Relaxed structures: CuIn2AsS2

Films of CuIn2AsS2 with (100) faces were cut to different thicknesses. Each has the bulk's composition, and bare surfaces. Indices refer to the conventional cell of the ordered crystal (I-4m2). The in-plane lattice was held at the bulk's, and all atoms relaxed.

CuIn2AsS2 (I-4m2), relaxed in r2SCAN+D3(BJ):
{"group": "I-4m2", "cell": {"a": 4.083, "c": 16.691}, "sites": [["As", "2c", 0, 0.5, 0.25], ["Cu", "2a", 0, 0, 0], ["In", "4e", 0, 0, 0.3451], ["S", "4f", 0, 0.5, 0.5673]]}

The (100) surface of CuIn2AsS2 (I-4m2), 4.1 Å film, relaxed in r2SCAN:
12
Lattice="4.102 0 0 0 16.7972 0 0 0 15.0369" pbc="T T F"
S 0 15.168 5.418
As 0 4.405 6.461
In 2.051 14.562 6.682
Cu 0 16.771 7.043
In 2.051 3.017 7.229
S 0 9.068 7.237
S 2.051 0.669 7.8
In 0 11.415 7.808
Cu 2.051 8.372 7.994
In 0 6.163 8.355
As 2.051 12.803 8.576
S 2.051 6.77 9.619

The (100) surface of CuIn2AsS2 (I-4m2), 4.1 Å film, relaxed in PBEsol:
12
Lattice="4.0738 0 0 0 16.7085 0 0 0 15.0369" pbc="T T F"
S 0 15.105 5.42
As 0 4.384 6.442
In 2.037 14.492 6.698
Cu 0 16.671 7.052
In 2.037 2.996 7.239
S 0 9.008 7.222
S 2.037 0.654 7.815
In 0 11.351 7.798
Cu 2.037 8.317 7.984
In 0 6.138 8.339
As 2.037 12.739 8.595
S 2.037 6.751 9.617

The (100) surface of CuIn2AsS2 (I-4m2), 4.1 Å film, relaxed in r2SCAN+D3(BJ):
12
Lattice="4.0828 0 0 0 16.6903 0 0 0 15.0369" pbc="T T F"
S 0 15.091 5.412
As 0 4.372 6.468
In 2.041 14.485 6.687
Cu 0 16.657 7.075
S 0 8.995 7.177
In 2.041 2.989 7.254
In 0 11.334 7.782
S 2.041 0.65 7.86
Cu 2.041 8.311 7.962
In 0 6.14 8.35
As 2.041 12.717 8.569
S 2.041 6.746 9.625

The (100) surface of CuIn2AsS2 (I-4m2), 6.1 Å film, relaxed in r2SCAN:
18
Lattice="4.102 0 0 0 16.7972 0 0 0 17.0738" pbc="T T F"
As 0 4.243 6.118
S 0 9.431 6.443
S 0 15.704 6.391
In 2.051 2.869 6.788
In 2.051 14.369 6.809
Cu 2.051 8.671 6.987
S 2.051 1.041 8.537
In 0 5.466 8.537
S 2.051 6.982 8.537
In 0 10.677 8.537
As 2.051 12.428 8.537
Cu 0 16.605 8.537
Cu 2.051 8.671 10.087
In 2.051 2.869 10.286
In 2.051 14.369 10.265
S 0 9.431 10.631
S 0 15.704 10.683
As 0 4.243 10.956

The (100) surface of CuIn2AsS2 (I-4m2), 6.1 Å film, relaxed in PBEsol:
18
Lattice="4.0738 0 0 0 16.7085 0 0 0 17.0738" pbc="T T F"
As 0 4.226 6.117
S 0 9.354 6.443
S 0 15.658 6.399
In 2.037 2.85 6.814
In 2.037 14.328 6.859
Cu 2.037 8.627 7.015
S 2.037 1.006 8.537
In 0 5.42 8.537
S 2.037 6.95 8.537
In 0 10.597 8.537
As 2.037 12.347 8.537
Cu 0 16.502 8.537
Cu 2.037 8.627 10.059
In 2.037 14.328 10.215
In 2.037 2.85 10.26
S 0 9.354 10.631
S 0 15.658 10.674
As 0 4.226 10.957

The (100) surface of CuIn2AsS2 (I-4m2), 6.1 Å film, relaxed in r2SCAN+D3(BJ):
18
Lattice="4.0828 0 0 0 16.6903 0 0 0 17.0738" pbc="T T F"
As 0 4.228 6.113
S 0 9.374 6.431
S 0 15.617 6.387
In 2.041 2.848 6.784
In 2.041 14.272 6.803
Cu 2.041 8.61 6.977
S 2.041 1.034 8.537
In 0 5.425 8.537
S 2.041 6.94 8.537
In 0 10.596 8.537
As 2.041 12.345 8.537
Cu 0 16.495 8.537
Cu 2.041 8.61 10.096
In 2.041 2.848 10.29
In 2.041 14.272 10.271
S 0 9.374 10.643
S 0 15.617 10.687
As 0 4.228 10.961

The (100) surface of CuIn2AsS2 (I-4m2), 8.1 Å film, relaxed in r2SCAN:
24
Lattice="4.102 0 0 0 16.7972 0 0 0 19.1107" pbc="T T F"
As 0 3.877 6.016
S 0 9.46 6.297
S 0 15.92 6.53
Cu 2.051 8.748 6.867
In 2.051 2.684 7.039
In 2.051 14.776 7.309
In 0 5.489 8.105
In 0 11.001 8.145
S 2.051 6.982 8.353
As 2.051 12.582 8.632
Cu 0 16.615 8.793
S 2.051 1.047 8.889
S 0 9.445 10.222
Cu 2.051 8.216 10.317
As 0 4.183 10.478
S 0 15.381 10.757
In 2.051 2.603 10.966
In 2.051 13.887 11.005
In 0 6.378 11.802
In 0 11.083 12.071
Cu 0 0.349 12.243
S 2.051 7.521 12.581
S 2.051 1.061 12.814
As 2.051 12.276 13.095

The (100) surface of CuIn2AsS2 (I-4m2), 8.1 Å film, relaxed in PBEsol:
24
Lattice="4.0738 0 0 0 16.7085 0 0 0 19.1107" pbc="T T F"
As 0 3.828 6.015
S 0 9.385 6.314
S 0 15.894 6.558
Cu 2.037 8.695 6.896
In 2.037 2.645 7.071
In 2.037 14.759 7.38
In 0 5.44 8.096
In 0 10.951 8.144
S 2.037 6.951 8.348
As 2.037 12.525 8.644
Cu 0 16.52 8.818
S 2.037 1.013 8.921
S 0 9.367 10.189
Cu 2.037 8.165 10.293
As 0 4.171 10.466
S 0 15.305 10.763
In 2.037 2.596 10.967
In 2.037 13.795 11.014
In 0 6.404 11.73
In 0 10.999 12.039
Cu 0 0.341 12.215
S 2.037 7.54 12.552
S 2.037 1.031 12.797
As 2.037 12.182 13.096

The (100) surface of CuIn2AsS2 (I-4m2), 8.1 Å film, relaxed in r2SCAN+D3(BJ):
24
Lattice="4.0828 0 0 0 16.6903 0 0 0 19.1107" pbc="T T F"
As 0 3.846 6.011
S 0 9.393 6.287
S 0 15.842 6.516
Cu 2.041 8.681 6.873
In 2.041 2.653 7.041
In 2.041 14.715 7.335
In 0 5.439 8.106
In 0 10.934 8.129
S 2.041 6.931 8.362
As 2.041 12.507 8.63
Cu 0 16.505 8.792
S 2.041 1.039 8.904
S 0 9.384 10.207
Cu 2.041 8.16 10.319
As 0 4.162 10.48
S 0 15.276 10.748
In 2.041 2.589 10.982
In 2.041 13.784 11.005
In 0 6.37 11.776
In 0 10.999 12.07
Cu 0 0.336 12.237
S 2.041 7.497 12.595
S 2.041 1.048 12.824
As 2.041 12.191 13.1

The (100) surface of CuIn2AsS2 (I-4m2), 10.2 Å film, relaxed in r2SCAN:
30
Lattice="4.102 0 0 0 16.7972 0 0 0 21.1476" pbc="T T F"
As 0 4.217 6.082
S 0 15.812 6.333
S 0 9.437 6.455
In 2.051 2.92 6.925
In 2.051 14.573 6.913
Cu 2.051 8.726 7.021
In 0 5.625 8.348
In 0 10.841 8.421
As 2.051 12.512 8.438
Cu 0 16.657 8.52
S 2.051 1.04 8.573
S 2.051 7.083 8.598
In 2.051 2.573 10.574
As 0 4.159 10.574
Cu 2.051 8.3 10.574
S 0 9.513 10.574
In 2.051 14.008 10.574
S 0 15.516 10.574
S 2.051 7.083 12.55
S 2.051 1.04 12.574
Cu 0 16.657 12.628
In 0 10.841 12.726
As 2.051 12.512 12.709
In 0 5.625 12.799
Cu 2.051 8.726 14.127
In 2.051 2.92 14.222
In 2.051 14.573 14.234
S 0 9.437 14.692
S 0 15.812 14.815
As 0 4.217 15.066

The (100) surface of CuIn2AsS2 (I-4m2), 10.2 Å film, relaxed in PBEsol:
30
Lattice="4.0738 0 0 0 16.7085 0 0 0 21.1476" pbc="T T F"
As 0 4.188 6.097
S 0 15.784 6.35
S 0 9.358 6.479
In 2.037 2.894 6.975
In 2.037 14.558 6.982
Cu 2.037 8.675 7.06
In 0 5.592 8.352
In 0 10.777 8.437
As 2.037 12.445 8.435
Cu 0 16.546 8.539
S 2.037 1.001 8.598
S 2.037 7.06 8.624
In 2.037 2.554 10.574
As 0 4.147 10.574
Cu 2.037 8.263 10.574
S 0 9.431 10.574
In 2.037 13.921 10.574
S 0 15.442 10.574
S 2.037 1.001 12.549
S 2.037 7.06 12.524
Cu 0 16.546 12.609
In 0 10.777 12.71
As 2.037 12.445 12.713
In 0 5.592 12.796
Cu 2.037 8.675 14.088
In 2.037 2.894 14.172
In 2.037 14.558 14.165
S 0 9.358 14.668
S 0 15.784 14.797
As 0 4.188 15.051

The (100) surface of CuIn2AsS2 (I-4m2), 10.2 Å film, relaxed in r2SCAN+D3(BJ):
30
Lattice="4.0828 0 0 0 16.6903 0 0 0 21.1476" pbc="T T F"
As 0 4.195 6.085
S 0 15.733 6.325
S 0 9.376 6.445
In 2.041 2.895 6.932
In 2.041 14.502 6.936
Cu 2.041 8.666 7.024
In 0 5.588 8.352
In 0 10.764 8.418
As 2.041 12.431 8.436
Cu 0 16.539 8.529
S 2.041 1.025 8.583
S 2.041 7.041 8.608
In 2.041 2.554 10.574
As 0 4.135 10.574
Cu 2.041 8.254 10.574
S 0 9.454 10.574
In 2.041 13.903 10.574
S 0 15.411 10.574
S 2.041 7.041 12.539
S 2.041 1.025 12.565
Cu 0 16.539 12.618
In 0 10.764 12.729
As 2.041 12.431 12.711
In 0 5.588 12.796
Cu 2.041 8.666 14.124
In 2.041 2.895 14.215
In 2.041 14.502 14.212
S 0 9.376 14.703
S 0 15.733 14.822
As 0 4.195 15.063
